Relaxed structures: amorphous Sn76Ge24 oxide

A learned potential made each cell by melting and quenching, and DFT then relaxed it at 0 K.

A cell of the glass, with its volume free (Ge8O66Sn25), relaxed in r2SCAN+rVV10:
99
Lattice="10.8187 0 0 0 10.8187 0 0 0 10.8187" pbc="T T T"
O 4.06 8.183 0.04
O 2.147 6.003 0.082
Sn 4.227 6.129 0.142
O 1.59 3.276 0.39
O 4.485 4.238 0.514
O 8.58 4.481 0.507
O 1.322 10.736 0.791
Sn 9.83 7.763 1.108
Sn 4.984 9.501 1.243
O 4.486 1.537 1.275
Sn 0.524 1.785 1.283
O 6.912 9.909 1.333
O 1.05 8.111 1.38
Sn 3.374 3.181 1.693
O 7.997 7.05 1.799
O 9.741 1.115 2.127
Sn 1.642 6.206 2.145
O 3.778 6.499 2.116
Ge 1.78 9.576 2.053
O 10.437 6.085 2.158
Sn 8.392 5.071 2.371
O 3.449 9.735 2.423
O 1.976 1.904 2.624
O 9.416 9 2.684
O 2.141 4.445 2.866
O 6.502 4.877 2.909
O 5.556 8.226 2.865
Sn 7.547 8.419 3.283
O 4.175 2.962 3.53
O 0.944 9.911 3.544
O 2.287 7.594 3.648
O 9.179 3.83 3.653
Ge 4.165 7.337 3.705
Sn 9.842 10.769 3.73
O 7.676 10.401 3.819
Sn 2.263 2.928 4.469
Sn 5.554 4.076 4.465
O 4.993 10.664 4.539
O 6.744 2.229 4.629
O 4.576 5.913 4.739
Ge 6.57 0.527 4.828
O 10.556 6.943 5.036
O 1.34 1.262 5.093
O 9.271 1.29 5.131
O 7.63 7.553 5.058
Sn 1.047 8.413 5.093
O 0.75 3.855 5.293
O 4.313 8.263 5.335
O 10.155 9.668 5.449
Sn 8.527 3.361 5.469
O 3.71 3.666 5.827
O 6.857 4.453 5.924
Ge 4.046 10.016 5.897
O 2.181 6.638 6.035
O 2.26 9.607 6.176
O 9.422 5.031 6.379
Sn 0.64 5.4 6.407
O 7.053 10.576 6.4
Sn 9.006 7.026 6.45
O 3.679 0.89 6.557
Sn 4.048 6.476 6.699
Sn 9.064 0.09 6.805
Sn 1.681 0.677 6.918
O 8.632 2.31 7.213
O 5.962 6.968 7.31
O 8.606 8.779 7.427
Sn 4.131 2.762 7.523
O 4.705 9.507 7.537
O 5.916 1.92 7.628
O 10.814 7.015 7.586
Sn 6.626 8.855 7.6
O 1.906 2.514 7.722
O 10.788 0.023 7.79
O 4.757 4.835 7.863
O 1.613 4.983 8.305
Ge 7.383 2.221 8.515
Ge 6.368 5.487 8.481
O 8.091 6.192 8.495
O 3.233 7.256 8.477
O 8.321 0.542 8.746
O 2.293 0.001 8.82
O 10.055 4.048 9.005
O 7.28 3.949 9.056
Sn 1.154 6.728 9.237
Sn 3.426 9.178 9.163
Sn 0.999 3.264 9.295
O 3.857 2.42 9.456
O 6.657 9.034 9.533
O 1.398 8.655 9.64
Ge 8.936 5.143 9.746
Sn 0.436 10.411 9.729
O 5.925 6.236 10.013
O 10.817 1.555 10.109
O 6.706 1.507 10.25
O 10.119 6.582 10.256
O 4.572 10.533 10.297
Ge 4.917 1.477 10.431
Sn 7.735 10.407 10.401
O 9.586 9.531 10.654

A cell of the glass, with its volume free (Ge8O66Sn25), relaxed in r2SCAN+rVV10:
99
Lattice="10.9592 0 0 0 10.9592 0 0 0 10.9592" pbc="T T T"
O 0.046 2.484 0.031
O 6.537 9.172 0.03
Sn 8.505 8.971 0.229
O 8.715 0.048 0.44
Sn 10.778 0.375 0.394
O 10.445 9.153 0.619
O 4.322 10.452 0.733
Sn 0.861 4.23 0.815
O 3.685 5.154 0.925
Sn 0.413 7.462 1.25
O 5.955 6.816 1.286
O 5.064 2.5 1.501
O 7.859 4.364 1.579
O 3.527 8.399 1.773
Sn 5.511 8.862 1.767
Ge 3.876 3.732 1.898
O 2.166 3.122 2.008
Sn 7.767 6.359 2.159
O 7.667 8.474 2.218
O 0.567 0.66 2.337
O 10.393 3.517 2.252
O 1.067 5.756 2.298
O 7.817 1.884 2.378
O 9.753 6.788 2.455
O 6.354 10.592 2.833
O 1.128 8.489 2.866
Ge 8.692 3.286 3.151
O 9.805 9.897 3.369
Sn 0.66 2.365 3.45
O 4.274 4.388 3.499
Ge 6.599 1.422 3.594
Ge 10.666 5.587 3.633
Sn 2.964 8.312 3.684
O 6.683 6.248 3.823
Sn 7.981 9.747 3.782
O 2.736 10.426 3.792
O 9.028 4.887 3.92
O 4.962 8.383 3.872
Sn 0.652 10.161 3.956
O 4.987 1.746 4.147
O 9.676 2.256 4.313
O 7.153 3.161 4.36
O 0.863 4.244 4.379
O 2.486 2.366 4.754
O 2.552 6.552 4.773
O 7.593 0.501 4.852
Sn 2.881 4.501 4.931
Sn 6.254 4.79 5.004
Sn 3.732 0.602 5.098
O 0.511 0.842 5.138
O 10.741 6.68 5.061
O 7.655 8.487 5.303
O 1.577 8.879 5.421
Sn 5.679 8.603 5.754
Ge 1.224 7.209 5.878
Sn 9.139 1.177 6.035
O 4.933 10.361 5.995
O 4.55 4.702 6.072
O 9.638 10.194 6.387
Sn 1.344 2.172 6.535
O 4.498 7.381 6.705
O 2.072 4.064 6.789
O 6.788 5.548 6.805
O 2.831 0.842 6.913
O 10.358 2.522 6.956
Sn 8.592 8.785 7.28
O 1.53 6.89 7.543
O 6.605 9.051 7.527
O 7.941 1.466 7.603
Ge 5.239 6.012 7.564
O 9.402 7.105 7.855
O 1.34 2.037 8.549
O 10.835 4.73 8.48
Sn 1.936 5.178 8.476
O 3.953 5.482 8.737
Sn 2.704 0.664 8.998
Sn 10.461 2.802 9.043
O 6.015 6.927 9.005
O 3.521 9.8 9.134
Sn 5.517 9.017 9.211
O 8.56 9.521 9.179
O 6.018 0.087 9.371
Sn 8.011 0.551 9.363
O 10.02 0.864 9.355
Sn 9.489 5.969 9.454
O 3.885 1.978 9.784
O 8.791 4.037 9.818
O 1.984 4.229 10.156
O 6.043 4.469 10.27
O 4.273 7.984 10.454
O 7.106 2.012 10.618
Sn 4.931 6.065 10.629
O 1.7 10.778 10.639
O 1.734 7.952 10.808
Sn 5.208 1.181 10.946
Ge 7.413 3.717 10.928
O 10.865 5.894 10.932
O 8.434 6.946 10.91
Ge 2.963 9.21 10.944

A cell of the glass, with its volume free (Ge8O66Sn25), relaxed in r2SCAN+rVV10:
99
Lattice="10.9795 0 0 0 10.9795 0 0 0 10.9795" pbc="T T T"
O 1.964 2.095 0.086
O 1.632 9.581 0.095
O 7.655 1.997 0.362
Sn 5.892 0.958 0.575
O 4.685 2.533 0.598
Sn 0.408 3.335 0.555
O 9.573 4.326 0.718
O 4.116 7.984 0.75
O 3.874 10.902 0.752
Sn 0.364 8.257 0.941
Sn 9.057 0.431 1.063
Sn 3.023 6.28 1.066
O 7.708 7.433 1.052
Ge 2.477 0.945 1.298
O 7.16 10.451 1.344
O 1.91 4.582 1.522
O 7.076 4.967 1.48
O 9.996 9.601 1.765
O 1.261 0.036 2.248
Sn 8.89 5.625 2.173
O 1.804 7.491 2.213
Sn 6.063 6.786 2.314
O 10.286 7.047 2.323
O 0.408 2.775 2.517
O 5.841 1.052 2.666
O 3.097 1.859 2.68
O 4.211 6.075 2.71
O 9.073 1.323 2.775
O 5.686 8.628 3.112
Ge 6.528 10.282 3.113
Sn 2.111 3.586 3.315
O 7.983 7.06 3.459
Sn 9.358 8.621 3.462
O 9.238 4.573 3.784
Sn 9.84 2.72 3.87
O 8.052 10.011 3.915
O 2.9 9.196 4.093
Sn 4.634 1.568 4.233
O 3.96 3.533 4.168
Sn 1.852 7.395 4.193
O 0.279 8.924 4.205
Sn 1.513 10.604 4.155
O 6.141 5.778 4.278
O 2.146 5.335 4.39
O 5.414 10.645 4.559
O 0.634 3.441 4.942
Sn 4.307 5.375 4.928
O 2.85 0.862 5.039
Sn 4.599 8.957 5.26
O 0.343 6.722 5.432
Sn 7.415 6.881 5.448
O 3.526 7.19 5.368
O 9.148 1.797 5.459
O 9.084 8.113 5.542
O 5.62 2.15 5.87
Ge 0.479 4.997 5.855
O 6.044 8.02 6.139
O 0.869 10.469 6.094
O 9.878 4.48 6.635
Sn 10.709 8.619 6.642
O 4.505 4.812 6.796
O 2.551 2.504 6.92
O 7.432 5.563 6.89
O 3.851 9.936 6.876
Sn 2.447 0.413 7.088
Sn 9.29 2.558 7.215
Sn 4.584 2.939 7.338
O 1.398 5.135 7.416
O 6.456 10.33 7.364
O 1.183 8.083 7.874
O 9.796 9.895 7.869
O 0.094 2.17 8.046
Ge 8.713 5.413 8.025
O 9.899 6.708 7.993
O 4.197 1.098 8.229
Ge 5.014 10.483 8.349
Sn 1.628 3.392 8.431
O 8.726 1.143 8.476
O 8.73 3.762 8.749
Sn 7.894 10.274 8.703
O 1.578 0.16 8.851
Sn 0.653 6.544 9.002
O 3.516 3.597 9.07
Sn 10.642 0.426 9.181
O 7.499 8.392 9.196
O 4.05 9.351 9.314
O 6.118 3.638 9.486
O 8.026 5.817 9.749
O 6.168 0.046 9.783
O 0.671 4.46 9.824
O 9.253 10.358 10.322
Ge 4.632 3.814 10.422
Ge 8.31 7.477 10.383
O 10.115 7.508 10.472
Sn 7.774 3.9 10.659
O 1.628 6.914 10.68
O 10.396 1.614 10.915
Ge 3.38 9.32 10.9
O 4.451 5.42 10.978

A cell of the glass, with its volume free (Ge8O68Sn26), relaxed in r2SCAN+rVV10:
102
Lattice="10.9477 0 0 0 10.9477 0 0 0 10.9477" pbc="T T T"
Sn 5.322 5.571 0.011
O 5.349 7.52 0.133
Sn 3.628 8.83 0.144
O 0.317 1.767 0.197
O 1.781 3.898 0.222
O 0.853 6.523 0.251
O 7.518 9.129 0.329
O 9.392 5.429 0.495
O 8.59 2.138 0.732
Sn 8.067 0.048 0.877
O 3.574 5.334 0.864
O 6.29 1.103 0.969
O 2.95 1.393 1.146
Sn 6.847 3.1 1.182
O 6.861 5.197 1.155
Sn 8.052 6.995 1.157
O 9.864 7.99 1.178
O 9.992 10.66 1.45
Sn 1.117 0.626 1.591
O 2.858 8.023 1.733
O 4.943 9.738 1.667
Sn 2.934 3.584 1.915
Sn 10.849 6.018 1.904
Sn 4.634 0.757 2.123
O 4.815 2.861 2.173
Ge 10.331 9.144 2.449
O 6.728 7.453 2.583
O 1.526 4.937 2.683
Ge 6.102 9.017 2.824
O 0.945 10.023 2.822
O 7.349 10.307 2.753
O 9.057 6.318 2.921
O 10.171 4.08 2.994
O 1.588 2.365 3.058
O 7.101 3.544 3.125
O 0.469 7.589 3.246
O 3.307 10.787 3.433
O 9.006 1.435 3.513
Sn 2.323 8.574 3.513
O 3.799 4.348 3.78
O 5.666 1.087 3.903
Ge 0.698 3.699 3.881
O 9.311 9.144 3.888
Sn 8.786 3.308 4.252
Sn 7.555 0.555 4.441
Sn 5.519 3.161 4.44
O 3.337 7.117 4.501
O 5.485 9.145 4.455
Sn 9.292 7.298 4.626
Ge 3.048 5.48 4.878
O 1.261 5.005 5.138
O 10.659 2.782 5.173
O 8.806 5.152 5.297
O 2.181 9.458 5.322
Sn 3.57 0.154 5.372
O 3.92 2.271 5.36
O 7.321 2.454 5.449
O 5.847 4.949 5.379
O 7.487 7.391 5.724
O 7.76 10.357 6.024
Ge 7.269 5.636 6.059
O 10.573 7.52 6.064
Sn 6.169 9.026 6.368
O 10.584 10.563 6.409
O 2.185 1.037 6.578
O 3.438 4.996 6.592
Sn 0.876 8.886 6.749
O 4.891 10.523 6.671
Sn 0.234 1.564 6.751
O 1.918 7.079 7.066
O 1.249 3.327 7.213
Sn 0.878 5.317 7.236
Sn 3.259 2.765 7.254
O 5.238 2.609 7.535
O 9.321 1.594 7.664
O 5.285 7.715 7.666
O 7.412 5.229 7.75
Sn 8.963 10.487 7.812
O 10.185 5.97 8.041
Sn 3.648 6.61 8.018
O 7.438 9.169 8.099
O 2.108 9.558 8.181
Sn 6.24 3.803 8.612
O 10.479 9.394 8.746
O 0.609 1.027 8.851
O 2.175 5.177 8.871
O 4.956 5.379 8.986
O 2.909 2.425 9.199
Ge 1.011 10.273 9.321
O 10.748 3.544 9.395
O 8.085 3.586 9.479
Sn 9.059 5.386 9.478
Sn 6.405 8.564 9.684
O 8.531 0.3 9.765
Sn 9.451 2.075 9.799
O 4.786 9.753 9.788
Ge 1.334 2.682 9.907
O 3.046 7.247 9.888
O 7.641 6.793 10.016
O 5.64 3.526 10.546
Ge 2.204 5.688 10.595
O 1.731 10.122 10.933

A cell of the glass, with its volume free (Ge8O66Sn25), relaxed in r2SCAN+rVV10:
99
Lattice="10.6936 0 0 0 10.6936 0 0 0 10.6936" pbc="T T T"
Ge 7.822 3.421 0.01
O 9.678 4.012 0.011
Sn 5.559 0.906 0.061
O 3.857 2.07 0.132
O 8.934 7.176 0.126
O 9.822 9.539 0.249
O 7.514 0.364 0.308
O 4.709 9.734 0.309
Sn 10.352 5.764 0.563
O 4.646 5.221 0.724
Sn 6.476 6.402 1.036
O 9.683 1.202 1.187
O 1.694 0.462 1.253
O 1.498 5.431 1.331
Sn 3.201 6.599 1.521
O 7.625 2.959 1.746
O 7.102 8.255 1.659
Sn 9.048 8.437 1.93
O 5.862 0.351 2.134
Ge 0.506 1.516 2.113
Sn 7.85 0.962 2.244
O 2.877 8.583 2.182
O 9.382 6.121 2.253
O 4.985 7.256 2.258
O 0.08 3.168 2.524
Sn 4.833 9.332 2.467
O 6.742 5.422 2.796
O 0.114 8.247 2.851
Sn 1.656 4.244 3.019
O 2.504 2.47 3.065
O 5.26 2.544 3.058
O 8.611 10.044 3.195
O 3.024 5.694 3.394
Sn 1.588 9.486 3.45
O 3.534 0.004 3.554
O 0.421 0.47 3.559
Ge 3.926 1.734 3.826
Sn 6.751 3.602 3.793
O 8.139 1.753 4.064
Sn 9.485 5.98 4.192
O 7.893 7.369 4.212
Sn 5.893 6.684 4.334
O 0.683 5.346 4.377
O 5.367 8.695 4.367
O 8.39 4.411 4.729
O 5.241 4.795 4.668
O 2.315 8.367 4.928
Sn 9.206 0.25 5.017
Sn 2.26 6.366 5.305
O 3.969 2.181 5.526
O 4.224 6.805 5.745
O 10.419 2.989 5.823
O 9.88 7.087 5.771
O 6.522 3.055 5.926
O 0.075 10.265 5.937
O 2.556 4.277 6.03
O 8.029 9.45 5.987
Ge 8.272 7.692 6.09
Sn 4.247 8.832 6.142
O 5.38 0.053 6.209
O 6.857 6.585 6.309
Sn 4.725 3.982 6.418
Sn 8.477 3.241 6.458
O 2.857 10.264 6.581
O 8.383 1.202 6.732
Ge 1.157 3.38 6.787
O 1.336 6.341 7.019
O 1.838 1.813 7.231
Sn 3.954 1.054 7.322
Sn 6.988 10.45 7.454
Sn 1.08 10.607 7.607
O 5.829 8.719 7.693
O 8.2 4.422 7.99
O 8.468 7.427 7.987
O 3.396 8.088 7.968
O 4.308 2.834 8.054
O 5.265 5.105 8.123
O 0.26 3.873 8.249
Sn 7.042 6.01 8.348
O 0.698 8.887 8.443
Sn 2.169 6.645 8.741
O 5.532 0.438 8.783
O 8.501 10.02 8.804
O 2.692 0.274 9.094
O 10.685 0.938 9.191
O 2.722 4.802 9.25
Sn 9.736 8.272 9.284
Sn 4.695 8.525 9.409
O 8.701 2.2 9.6
Ge 10.516 2.809 9.556
O 0.419 6.701 9.7
Sn 4.44 4.009 9.783
O 6.123 7.191 9.845
Ge 9.152 0.38 10.173
O 6.153 2.828 10.215
O 7.332 5.104 10.4
O 3.188 7.433 10.386
Ge 2.304 1.256 10.492
O 1.261 2.681 10.617

A cell of the glass, with its volume free (Ge8O66Sn25), relaxed in r2SCAN+rVV10:
99
Lattice="10.8704 0 0 0 10.8704 0 0 0 10.8704" pbc="T T T"
O 6.959 10.649 0.038
O 3.757 5.264 0.172
Sn 8.948 10.723 0.227
O 4.156 0.399 0.836
Sn 5.474 4.223 0.83
O 6.708 2.557 1.04
O 10.812 10.226 1.027
O 8.548 8.971 1.099
O 2.52 9.143 1.106
O 1.186 1.893 1.205
O 1.864 6.824 1.513
Sn 0.353 8.283 1.496
Sn 6.635 8.752 1.525
Ge 8.686 6.12 1.568
O 3.646 3.286 1.737
Sn 2.331 4.92 1.726
O 7.14 6.851 1.992
Sn 3.017 1.404 2.134
O 8.796 0.876 2.172
O 10.022 6.963 2.278
O 8.849 4.538 2.37
Sn 0.02 0.757 2.493
Sn 8.084 2.796 2.543
O 6.08 4.369 2.748
O 4.963 8.587 2.716
Sn 3.047 7.984 2.803
O 6.559 10.505 2.843
O 3.77 5.997 2.982
O 1.798 0.174 3.142
O 1.066 4.81 3.273
O 10.276 2.46 3.444
O 1.166 8.46 3.429
O 4.118 0.716 3.904
O 2.266 2.517 3.938
Ge 5.064 5.198 3.9
O 10.1 10.353 3.918
Sn 8.152 10.763 4.082
O 7.495 1.954 4.242
Ge 0.709 3.391 4.179
Sn 5.24 9.856 4.343
O 3.415 8.833 4.699
O 7.25 8.966 4.655
Ge 2.79 1.192 5.03
O 4.432 4.095 5.093
O 5.861 6.239 5.104
O 9.956 7.925 5.242
Sn 0.476 9.339 5.178
O 1.51 0.154 5.79
O 5.943 0.405 5.795
O 0.646 2.981 5.87
O 8.631 0.481 6.013
Sn 7.094 7.585 6.147
O 8.359 6.048 6.16
Sn 7.294 2.051 6.327
O 0.421 5.501 6.253
O 5.341 8.695 6.319
O 3.283 6.284 6.406
Ge 9.965 6.649 6.394
O 3.279 1.874 6.571
O 8.869 3.196 6.739
Sn 5.201 4.964 6.749
Sn 3.393 8.294 6.736
O 1.403 8.336 6.826
O 10.331 9.841 7.038
O 6.102 3.29 7.212
Ge 1.896 5.553 7.245
O 3.629 10.261 7.174
Ge 10.474 3.013 7.277
O 7.481 9.133 7.564
Sn 5.698 10.364 7.559
Ge 8.722 10.451 7.622
O 6.173 6.568 7.715
Sn 2.171 0.766 7.818
O 2.182 3.92 7.774
O 7.315 0.785 8.138
O 0.219 1.543 8.145
O 10.004 7.132 8.139
O 4.33 5.139 8.556
Sn 0.265 8.839 8.624
O 10.526 3.953 8.834
O 1.607 6.344 8.791
O 3.865 8.07 8.818
O 1.804 10.107 9.205
O 9.481 10.077 9.257
O 4.795 10.857 9.299
Sn 3.139 3.885 9.546
Sn 5.238 6.688 9.549
O 2.354 1.974 9.568
Sn 10.751 5.859 9.721
O 4.903 2.95 10.116
Sn 0.423 2.427 10.201
Sn 3.582 9.507 10.346
O 0.198 7.841 10.383
O 6.438 5.526 10.586
Sn 5.698 1.222 10.681
O 9.546 1.753 10.72
O 1.285 4.318 10.793
O 9.142 5.661 10.775
O 5.301 8.333 10.862
